Relaxed surfaces of Au8Pd3In (P3m1)

Miller indices refer to the conventional cell with roughly a = 5.8 Å, c = 7.0 Å. A slab's termination, or an adsorbate's site, needn't be the most stable one. Unless it was free, the lattice is the bulk crystal's, which may come from another functional.

A (0001) slab with O added as an adsorbate (Au48In6OPd18), relaxed in r2SCAN with the first 36 atoms held:
73
Lattice="0 10.0477 0 -8.7016 5.0239 0 0 0 26.0149" pbc="T T F"
Au -2.901 1.675 5.931
Au -5.801 6.698 5.931
Au 0 6.698 5.931
Au 0 1.69 5.958
Au -7.238 4.179 5.958
Au -4.364 4.179 5.958
Au -1.437 4.179 5.958
Au -2.901 6.714 5.958
Au -7.264 9.203 5.958
Au -4.338 9.203 5.958
Au -1.463 9.203 5.958
Au -5.801 11.737 5.958
Au 0 0 8.252
Pd -4.334 2.502 8.273
Pd -1.467 2.502 8.273
Pd -5.801 5.043 8.273
Au -2.901 5.024 8.252
Pd 0 5.043 8.273
Pd -7.234 7.526 8.273
Pd -4.368 7.526 8.273
Pd -1.433 7.526 8.273
Au -5.801 10.048 8.252
Pd -2.901 10.067 8.273
Pd -7.268 12.55 8.273
In -5.801 3.349 10.417
In 0 3.349 10.417
In -2.901 8.373 10.417
Au -1.457 0.841 10.568
Au -2.901 3.341 10.568
Au -7.244 5.865 10.568
Au -4.358 5.865 10.568
Au -1.443 5.865 10.568
Au -5.801 8.365 10.568
Au 0 8.365 10.568
Au -7.258 10.889 10.568
Au -4.344 10.889 10.568
Au -4.376 4.183 12.936
Au -1.431 4.175 12.929
Au -2.886 6.727 12.941
Au -7.269 9.184 12.941
Au -4.331 9.199 12.929
Au -5.811 11.746 12.936
Au -2.91 1.68 12.978
Au -7.242 4.181 12.974
Au -8.699 6.699 12.957
Au -5.808 6.685 12.985
Au -1.449 9.208 12.957
Au -8.694 11.735 12.985
Pd -1.439 2.509 15.238
Au -2.913 5.016 15.216
Pd -0.005 5.035 15.233
Pd -4.362 7.534 15.233
Pd -2.892 10.039 15.238
Au -5.801 10.062 15.216
Pd -4.351 2.512 15.252
Au -8.673 5.007 15.326
Pd -5.816 5.015 15.312
Pd -7.246 7.529 15.28
Pd -1.441 7.534 15.28
Pd -7.251 12.576 15.312
Au -1.52 0.878 17.537
In -5.718 3.301 17.523
In -0.021 3.382 17.46
In -2.939 8.375 17.46
Au -2.906 3.358 17.606
Au -1.466 5.803 17.589
Au -4.329 5.885 17.553
Au -5.758 8.416 17.589
Au -7.261 10.854 17.553
Au -4.361 10.886 17.606
Au -7.256 6.083 17.678
Au -0.195 8.266 17.678
O -7.211 4.163 18.673

A (0001) slab with O added as an adsorbate (Au48In6OPd18), relaxed in r2SCAN with the first 36 atoms held:
73
Lattice="0 10.0477 0 -8.7016 5.0239 0 0 0 26.0149" pbc="T T F"
Au -2.901 1.675 5.931
Au -5.801 6.698 5.931
Au 0 6.698 5.931
Au 0 1.69 5.958
Au -7.238 4.179 5.958
Au -4.364 4.179 5.958
Au -1.437 4.179 5.958
Au -2.901 6.714 5.958
Au -7.264 9.203 5.958
Au -4.338 9.203 5.958
Au -1.463 9.203 5.958
Au -5.801 11.737 5.958
Au 0 0 8.252
Pd -4.334 2.502 8.273
Pd -1.467 2.502 8.273
Pd -5.801 5.043 8.273
Au -2.901 5.024 8.252
Pd 0 5.043 8.273
Pd -7.234 7.526 8.273
Pd -4.368 7.526 8.273
Pd -1.433 7.526 8.273
Au -5.801 10.048 8.252
Pd -2.901 10.067 8.273
Pd -7.268 12.55 8.273
In -5.801 3.349 10.417
In 0 3.349 10.417
In -2.901 8.373 10.417
Au -1.457 0.841 10.568
Au -2.901 3.341 10.568
Au -7.244 5.865 10.568
Au -4.358 5.865 10.568
Au -1.443 5.865 10.568
Au -5.801 8.365 10.568
Au 0 8.365 10.568
Au -7.258 10.889 10.568
Au -4.344 10.889 10.568
Au -0.007 1.701 12.937
Au -7.231 4.175 12.941
Au -1.43 4.178 12.944
Au -2.898 6.696 12.946
Au -7.248 9.209 12.946
Au -4.333 9.198 12.944
Au -1.477 9.203 12.937
Au -2.905 1.677 12.994
Au -4.358 4.166 12.964
Au -5.799 6.683 12.97
Au -8.687 11.729 12.97
Au -5.787 11.739 12.964
Au -8.7 5.023 15.226
Pd -0.001 5.022 15.233
Pd -7.254 7.537 15.225
Pd -4.349 7.538 15.233
Pd -1.452 7.537 15.225
Pd -4.34 2.506 15.332
Pd -1.461 2.513 15.274
Pd -5.789 5.02 15.267
Au -2.901 4.984 15.281
Au -5.767 10.068 15.281
Pd -2.907 10.057 15.274
Pd -7.242 12.551 15.267
In -5.907 3.41 17.501
Au -4.351 5.899 17.55
In -2.879 8.342 17.454
In -8.664 8.37 17.454
Au -7.284 10.866 17.55
Au -1.399 0.808 17.598
Au -7.248 5.876 17.596
Au -1.437 5.905 17.578
Au -5.832 8.34 17.578
Au -0.011 8.362 17.596
Au -2.681 3.39 17.761
Au -4.276 10.675 17.761
O -4.452 2.57 18.704

A (0001) slab with O2H added as an adsorbate (Au48HIn6O2Pd18), relaxed in r2SCAN with the first 36 atoms held:
75
Lattice="0 10.0477 0 -8.7016 5.0239 0 0 0 26.0149" pbc="T T F"
Au -2.901 1.675 5.931
Au -5.801 6.698 5.931
Au 0 6.698 5.931
Au 0 1.69 5.958
Au -7.238 4.179 5.958
Au -4.364 4.179 5.958
Au -1.437 4.179 5.958
Au -2.901 6.714 5.958
Au -7.264 9.203 5.958
Au -4.338 9.203 5.958
Au -1.463 9.203 5.958
Au -5.801 11.737 5.958
Au 0 0 8.252
Pd -4.334 2.502 8.273
Pd -1.467 2.502 8.273
Pd -5.801 5.043 8.273
Au -2.901 5.024 8.252
Pd 0 5.043 8.273
Pd -7.234 7.526 8.273
Pd -4.368 7.526 8.273
Pd -1.433 7.526 8.273
Au -5.801 10.048 8.252
Pd -2.901 10.067 8.273
Pd -7.268 12.55 8.273
In -5.801 3.349 10.417
In 0 3.349 10.417
In -2.901 8.373 10.417
Au -1.457 0.841 10.568
Au -2.901 3.341 10.568
Au -7.244 5.865 10.568
Au -4.358 5.865 10.568
Au -1.443 5.865 10.568
Au -5.801 8.365 10.568
Au 0 8.365 10.568
Au -7.258 10.889 10.568
Au -4.344 10.889 10.568
Au -4.368 4.165 12.943
Au -1.422 4.178 12.934
Au -8.699 6.719 12.928
Au -2.895 6.722 12.928
Au -1.478 9.208 12.945
Au -7.233 14.213 12.946
Au -5.797 6.685 12.978
Au -7.248 9.206 12.952
Au -4.348 9.207 12.953
Au -8.683 11.73 12.987
Au -5.801 11.738 12.973
Au -2.92 11.725 12.987
Pd -1.448 2.489 15.234
Au -2.905 5.023 15.218
Pd -0.012 5.006 15.244
Pd -7.247 7.527 15.243
Pd -4.345 7.531 15.241
Pd -1.446 7.526 15.245
Au -8.693 15.063 15.225
Pd -5.797 5.018 15.259
Pd -2.902 10.044 15.265
Au -5.795 10.057 15.303
Pd -7.233 12.543 15.319
Pd -4.358 12.56 15.324
In -0.002 3.302 17.466
In -5.82 3.391 17.536
Au -2.837 3.362 17.549
In -2.894 8.355 17.475
Au -1.402 0.834 17.598
Au -7.242 5.846 17.598
Au -4.356 5.84 17.587
Au -1.507 5.882 17.595
Au -5.792 8.318 17.568
Au -0.015 8.37 17.578
Au -7.401 10.794 17.557
Au -4.225 10.817 17.595
O -5.278 12.273 19.287
O -6.503 11.667 19.825
H -6.12 10.944 20.342

A (0001) slab with O2H added as an adsorbate (Au48HIn6O2Pd18), relaxed in r2SCAN with the first 36 atoms held:
75
Lattice="0 10.0477 0 -8.7016 5.0239 0 0 0 26.0149" pbc="T T F"
Au -2.901 1.675 5.931
Au -5.801 6.698 5.931
Au 0 6.698 5.931
Au 0 1.69 5.958
Au -7.238 4.179 5.958
Au -4.364 4.179 5.958
Au -1.437 4.179 5.958
Au -2.901 6.714 5.958
Au -7.264 9.203 5.958
Au -4.338 9.203 5.958
Au -1.463 9.203 5.958
Au -5.801 11.737 5.958
Au 0 0 8.252
Pd -4.334 2.502 8.273
Pd -1.467 2.502 8.273
Pd -5.801 5.043 8.273
Au -2.901 5.024 8.252
Pd 0 5.043 8.273
Pd -7.234 7.526 8.273
Pd -4.368 7.526 8.273
Pd -1.433 7.526 8.273
Au -5.801 10.048 8.252
Pd -2.901 10.067 8.273
Pd -7.268 12.55 8.273
In -5.801 3.349 10.417
In 0 3.349 10.417
In -2.901 8.373 10.417
Au -1.457 0.841 10.568
Au -2.901 3.341 10.568
Au -7.244 5.865 10.568
Au -4.358 5.865 10.568
Au -1.443 5.865 10.568
Au -5.801 8.365 10.568
Au 0 8.365 10.568
Au -7.258 10.889 10.568
Au -4.344 10.889 10.568
Au -4.365 4.178 12.932
Au -1.419 4.184 12.937
Au -8.688 6.726 12.938
Au -2.905 6.728 12.94
Au -1.464 9.2 12.932
Au -7.227 14.217 12.938
Au -2.892 1.679 12.973
Au -5.808 6.715 12.985
Au -7.259 9.205 12.975
Au -4.347 9.212 12.957
Au -8.692 11.707 12.985
Au -5.797 11.723 12.956
Pd -4.346 2.518 15.242
Pd -1.45 2.511 15.24
Au -8.695 5.044 15.221
Pd -5.778 5.046 15.242
Au -2.878 5.02 15.221
Pd -1.42 7.544 15.243
Pd -2.892 10.048 15.242
Pd -7.239 12.586 15.25
Pd -4.325 7.534 15.255
Pd -7.242 7.558 15.321
Pd -8.676 10.044 15.32
Au -5.813 10.04 15.324
In -0.065 3.313 17.498
In -5.763 3.391 17.471
In -2.846 8.383 17.472
Au -4.296 10.916 17.549
Au -1.437 0.858 17.607
Au -2.877 3.349 17.607
Au -7.223 5.841 17.566
Au -4.297 5.799 17.609
Au -1.45 5.892 17.569
Au -5.611 8.253 17.584
Au -0.029 8.45 17.61
Au -7.262 11.11 17.576
O -7.383 9.107 18.995
O -7.725 8.83 20.394
H -6.999 9.287 20.837
